Relaxed surfaces of Ti6Ge5 (Ibam)

Miller indices refer to the conventional cell with roughly a = 7.9 Å, b = 16.7 Å, c = 5.2 Å. A slab's termination, or an adsorbate's site, needn't be the most stable one. Unless it was free, the lattice is the bulk crystal's, which may come from another functional.

A (010) slab (40 Ge and 48 Ti atoms), relaxed in PBEsol:
88
Lattice="7.8754 0 0 0 10.3202 0 0 0 31.4824" pbc="T T F"
Ge 0.104 1.253 7.789
Ge 0.104 3.907 7.789
Ge 4.908 0.001 8.335
Ge 2.943 2.58 8.329
Ge 4.908 5.159 8.335
Ti 5.783 2.58 8.365
Ti 2.25 5.179 8.367
Ge 2.886 7.74 8.357
Ti 5.456 7.74 8.371
Ti 2.25 10.302 8.367
Ti 6.927 0.025 9.958
Ti 0.923 2.58 10.049
Ti 6.927 5.135 9.958
Ti 0.955 7.74 9.989
Ti 3.93 1.289 10.452
Ti 3.93 3.871 10.452
Ti 3.93 6.457 10.497
Ti 3.93 9.024 10.497
Ge 1.584 0 10.848
Ge 1.584 5.16 10.848
Ge 6.307 7.74 10.783
Ge 6.261 2.58 10.889
Ge 5.464 0.006 12.22
Ge 2.436 2.58 12.242
Ge 5.464 5.154 12.22
Ge 2.408 7.74 12.244
Ti 0.005 1.286 12.518
Ti 0.005 3.874 12.518
Ti 7.873 6.456 12.505
Ti 7.873 9.024 12.505
Ti 4.853 2.58 13.357
Ti 3.037 5.164 13.358
Ti 4.839 7.74 13.355
Ti 3.037 10.316 13.358
Ge 7.117 2.58 14.599
Ge 0.767 5.162 14.596
Ge 7.111 7.74 14.589
Ge 0.767 10.318 14.596
Ti 5.968 0 14.692
Ti 1.91 2.58 14.699
Ti 5.968 5.16 14.692
Ti 1.906 7.74 14.704
Ge 3.938 1.29 15.741
Ge 3.938 3.871 15.741
Ge 3.938 6.449 15.741
Ge 3.938 9.031 15.741
Ti 1.907 0 16.791
Ti 5.966 2.58 16.784
Ti 1.907 5.16 16.791
Ti 5.969 7.74 16.779
Ge 0.758 2.58 16.884
Ge 7.109 5.162 16.886
Ge 0.765 7.74 16.893
Ge 7.109 10.318 16.886
Ti 3.022 2.58 18.125
Ti 4.838 5.164 18.125
Ti 3.036 7.74 18.127
Ti 4.838 10.316 18.125
Ti 7.87 1.286 18.965
Ti 7.87 3.874 18.965
Ti 0.003 6.456 18.977
Ti 0.003 9.024 18.977
Ge 5.439 2.58 19.241
Ge 5.467 7.74 19.239
Ge 2.411 0.006 19.263
Ge 2.411 5.154 19.263
Ge 6.291 0 20.635
Ge 1.615 2.58 20.593
Ge 6.291 5.16 20.635
Ge 1.568 7.74 20.699
Ti 3.945 1.289 21.031
Ti 3.945 3.871 21.031
Ti 3.945 6.457 20.986
Ti 3.945 9.024 20.986
Ti 6.952 2.58 21.433
Ti 0.949 0.025 21.525
Ti 0.949 5.135 21.525
Ti 6.921 7.74 21.494
Ge 2.967 0.001 23.147
Ti 2.093 2.58 23.117
Ge 2.967 5.159 23.147
Ti 5.626 5.179 23.115
Ti 2.419 7.74 23.112
Ge 4.99 7.74 23.125
Ti 5.626 10.302 23.115
Ge 4.933 2.58 23.153
Ge 7.771 1.253 23.693
Ge 7.771 3.907 23.693

A (010) slab (20 Ge and 24 Ti atoms), relaxed in PBEsol with the first 18 atoms held:
44
Lattice="5.1601 0 0 0 7.8754 0 0 0 30.4213" pbc="T T F"
Ge 2.58 2.355 12.197
Ge 0 5.52 12.197
Ti 1.29 0 12.529
Ti 3.87 0 12.529
Ti 0 3.048 13.361
Ti 2.58 4.828 13.361
Ge 0 0.769 14.605
Ge 2.58 7.106 14.605
Ti 2.58 1.906 14.68
Ti 0 5.969 14.68
Ge 1.29 3.938 15.741
Ge 3.87 3.938 15.741
Ti 0 1.906 16.802
Ti 2.58 5.969 16.802
Ge 2.58 0.769 16.877
Ge 0 7.106 16.877
Ti 2.58 3.048 18.121
Ti 0 4.828 18.121
Ge 1.29 0 7.724
Ge 3.87 0 7.724
Ti 0 2.152 8.329
Ge 2.58 3.025 8.335
Ge 0 4.85 8.335
Ti 2.58 5.723 8.329
Ti 2.58 0.958 9.957
Ti 0 6.917 9.957
Ti 1.29 3.938 10.476
Ti 3.87 3.938 10.476
Ge 0 1.596 10.865
Ge 2.58 6.279 10.865
Ti 1.29 0 18.973
Ti 3.87 0 18.973
Ge 0 2.418 19.255
Ge 2.58 5.458 19.255
Ge 2.58 1.573 20.687
Ge 0 6.303 20.687
Ti 1.29 3.938 21.014
Ti 3.87 3.938 21.014
Ti 0 0.936 21.466
Ti 2.58 6.94 21.466
Ti 2.58 2.503 23.07
Ti 0 5.372 23.07
Ge 0 2.806 23.173
Ge 2.58 5.069 23.173

A (011) slab (30 Ge and 36 Ti atoms), relaxed in PBEsol with the first 27 atoms held:
66
Lattice="7.8754 0 0 -3.9377 8.7789 0 0 0 29.3052" pbc="T T F"
Ti 0.89 1.516 11.749
Ge 6.293 2.629 12.091
Ge 3.938 7.642 12.282
Ge 2.355 3.875 12.474
Ti 4.828 4.988 12.816
Ti 3.938 1.933 13.226
Ge -0.769 6.176 13.181
Ti 1.906 6.248 13.203
Ti 0 3.813 13.804
Ti -1.906 8.277 13.827
Ge 0.769 8.348 13.849
Ti 6.986 0.758 14.215
Ge 1.582 1.871 14.557
Ge 3.938 6.883 14.748
Ge 5.52 3.117 14.94
Ti 3.048 4.229 15.282
Ge 0.769 5.418 15.648
Ti 3.938 1.175 15.692
Ti -1.906 5.49 15.67
Ti 0 3.055 16.27
Ti 1.906 7.518 16.293
Ge -0.769 7.59 16.315
Ti 0.89 0 16.681
Ge 6.293 1.113 17.023
Ge 3.938 6.125 17.214
Ge 2.355 2.358 17.406
Ti 4.828 3.471 17.748
Ge 0.021 0.428 7.477
Ge 2.568 5.496 7.672
Ti 4.823 6.725 8.143
Ti 3.925 3.48 8.236
Ge -0.684 7.654 8.234
Ti 1.969 7.795 8.32
Ti 0.091 5.345 8.664
Ge 4.674 1.124 8.876
Ti 2.032 0.987 8.959
Ti -0.888 2.197 9.442
Ge 1.62 3.421 9.601
Ge 5.59 4.655 9.755
Ge 3.944 8.456 9.879
Ti 3.105 5.761 10.423
Ge 0.767 6.906 10.628
Ti 3.967 2.743 10.734
Ti -1.901 6.986 10.783
Ti -0.021 4.573 11.268
Ti 5.82 0.242 11.373
Ge 3.18 0.353 11.352
Ge -0.75 4.653 18.098
Ti 3.92 0.425 18.215
Ti 1.897 4.743 18.17
Ti -1.915 6.756 18.733
Ti 0.019 2.269 18.771
Ge 0.772 6.883 18.821
Ti 3.117 8.015 19.103
Ge 1.66 0.348 19.69
Ge 3.954 5.241 19.765
Ge 5.526 1.616 19.892
Ti 3.034 2.737 19.951
Ti -1.802 4.032 20.441
Ge 0.796 3.776 20.79
Ti 0.12 8.417 20.812
Ti 1.898 6.014 21.042
Ti -0.057 1.433 21.234
Ti -3.036 7.146 21.274
Ge -0.724 6.132 21.369
Ge 2.581 8.189 21.925

A (001) slab (40 Ge and 48 Ti atoms), relaxed in PBEsol:
88
Lattice="7.8754 0 0 0 16.7824 0 0 0 25.0202" pbc="T T F"
Ti 0.129 5.093 7.427
Ti 7.746 11.69 7.427
Ge 0 0 7.494
Ge 7.075 7.205 8.342
Ge 0.801 9.577 8.342
Ge 2.398 4.79 8.549
Ge 5.478 11.992 8.549
Ge 6.341 3.525 8.603
Ge 1.534 13.257 8.603
Ge 3.241 1.122 8.69
Ti 5.912 1.053 8.741
Ti 1.964 15.73 8.741
Ge 4.634 15.66 8.69
Ti 0.906 2.284 8.837
Ti 1.815 7.298 8.779
Ti 6.061 9.485 8.779
Ti 6.969 14.498 8.837
Ti 4.854 5.984 8.903
Ti 3.021 10.798 8.903
Ge 3.938 8.391 9.67
Ti 3.996 3.213 9.776
Ti 3.88 13.57 9.776
Ti 0.014 5.188 9.899
Ti 7.861 11.594 9.899
Ge 0 0 10.03
Ti 5.976 7.333 11.124
Ti 1.899 9.449 11.124
Ge 4.683 1.158 11.205
Ge 1.607 3.542 11.201
Ge 5.527 4.826 11.22
Ti 3.062 5.985 11.17
Ge 0.772 7.24 11.242
Ge 7.104 9.542 11.242
Ti 4.813 10.798 11.17
Ge 2.348 11.956 11.22
Ge 6.269 13.241 11.201
Ge 3.192 15.624 11.205
Ti 2.031 1.052 11.297
Ti 6.999 2.358 11.26
Ti 0.877 14.425 11.26
Ti 5.844 15.731 11.297
Ge 3.938 8.391 12.39
Ti 3.931 3.225 12.524
Ti 0.006 5.166 12.496
Ti 7.869 11.616 12.496
Ti 3.944 13.557 12.524
Ge 0 0 12.63
Ti 1.907 7.339 13.724
Ti 5.969 9.443 13.724
Ge 3.166 1.151 13.778
Ge 6.286 3.565 13.801
Ge 2.331 4.85 13.819
Ti 4.814 6.034 13.76
Ge 7.13 7.233 13.815
Ge 0.746 9.549 13.815
Ti 3.061 10.749 13.76
Ge 5.544 11.933 13.819
Ge 1.589 13.217 13.801
Ge 4.709 15.631 13.778
Ti 5.837 1.058 13.897
Ti 0.876 2.407 13.851
Ti 7 14.376 13.851
Ti 2.039 15.725 13.897
Ge 3.938 8.391 14.99
Ti 3.924 3.203 15.121
Ti 3.952 13.579 15.121
Ti 7.818 5.178 15.245
Ti 0.058 11.604 15.245
Ge 0 0 15.351
Ti 6.959 2.407 16.117
Ti 0.916 14.375 16.117
Ti 2.123 1.094 16.241
Ti 3.031 6.107 16.183
Ti 4.844 10.676 16.183
Ti 5.752 15.689 16.241
Ge 0.697 7.269 16.33
Ti 5.901 7.338 16.279
Ti 1.974 9.444 16.279
Ge 7.179 9.513 16.33
Ge 5.472 4.866 16.418
Ge 2.403 11.916 16.418
Ge 1.54 3.601 16.471
Ge 6.336 13.181 16.471
Ge 4.739 1.186 16.678
Ge 3.137 15.597 16.678
Ge 3.938 8.391 17.526
Ti 3.809 3.299 17.593
Ti 4.067 13.484 17.593

A (101) slab (30 Ge and 36 Ti atoms), relaxed in PBEsol:
66
Lattice="9.4154 0 0 -4.7077 8.3912 0 0 0 26.8056" pbc="T T F"
Ge 0.036 1.069 7.381
Ge 3.509 0.135 7.841
Ti 4.955 2.359 7.829
Ge 1.036 4.698 7.789
Ti 3.6 5.03 7.936
Ti -1.038 3.226 8
Ti -3.568 7.362 8.029
Ge 6.209 4.818 8.113
Ti 1.049 7.252 8.18
Ge 6.979 1.076 8.557
Ti 2.078 2.348 8.737
Ge 3.496 7.24 9.242
Ti -1.128 5.975 9.495
Ge 4.146 3.567 10.026
Ti 6.845 3.194 10.111
Ti -0.29 1.034 10.165
Ti 4.514 1.074 10.228
Ti 2.164 5.211 10.164
Ge -2.556 8.368 10.15
Ge 0.122 3.521 10.398
Ti 5.35 6.061 10.748
Ge 0.73 7.234 10.825
Ge 6.769 1.146 11.654
Ti 2.153 2.36 11.765
Ge -1.977 4.855 12.08
Ti 3.01 7.333 12.25
Ti 5.444 3.21 12.335
Ti 0.709 5.174 12.323
Ge -3.987 8.381 12.33
Ti -1.593 7.33 12.369
Ge 3.394 4.857 12.542
Ti -0.745 2.386 12.918
Ge 4.072 1.139 12.993
Ge 0.636 7.253 13.812
Ti 5.453 6.005 13.888
Ge 1.314 3.534 14.264
Ti 6.301 1.061 14.437
Ge 8.695 0.011 14.476
Ti 3.999 3.217 14.482
Ti -0.736 5.181 14.471
Ti 1.697 1.059 14.556
Ge 6.685 3.537 14.725
Ti 2.555 6.031 15.041
Ge -2.061 7.246 15.152
Ge 3.978 1.157 15.981
Ti -0.642 2.331 16.057
Ge 4.585 4.87 16.408
Ti 2.544 3.18 16.641
Ti 0.194 7.318 16.577
Ti 4.998 7.357 16.64
Ge 7.264 0.024 16.656
Ti -2.137 5.197 16.695
Ge 0.562 4.824 16.779
Ti 5.836 2.416 17.311
Ge 1.211 1.151 17.564
Ti 2.63 6.044 18.069
Ge -2.272 7.315 18.249
Ti 3.659 1.139 18.625
Ge -1.501 3.573 18.692
Ti 8.275 1.03 18.776
Ti 5.746 5.165 18.806
Ti 1.108 3.361 18.869
Ge 3.672 3.693 19.016
Ti -0.247 6.032 18.977
Ge 1.199 8.256 18.965
Ge 4.671 7.322 19.425
